Relaxed crystal structures

HfSnO4 (Pnc2), relaxed in r2SCAN:
{"group": "Pnc2", "cell": {"a": 5.22, "b": 4.858, "c": 5.709}, "sites": [["Sn", "2a", 0, 0, 0.175], ["Hf", "2b", 0.5, 0, 0.8212], ["O", "4c", 0.1738, 0.2676, 0.4019], ["O", "4c", 0.3274, 0.7197, 0.6141]]}

LuSbO4 (P2/c), relaxed in r2SCAN:
{"group": "P2/c", "cell": {"a": 5.015, "b": 5.653, "c": 5.28, "beta": 94.84}, "sites": [["Lu", "2f", 0.5, 0.6891, 0.25], ["Sb", "2e", 0, 0.1678, 0.25], ["O", "4g", 0.2162, 0.9093, 0.4527], ["O", "4g", 0.2585, 0.3901, 0.3963]]}
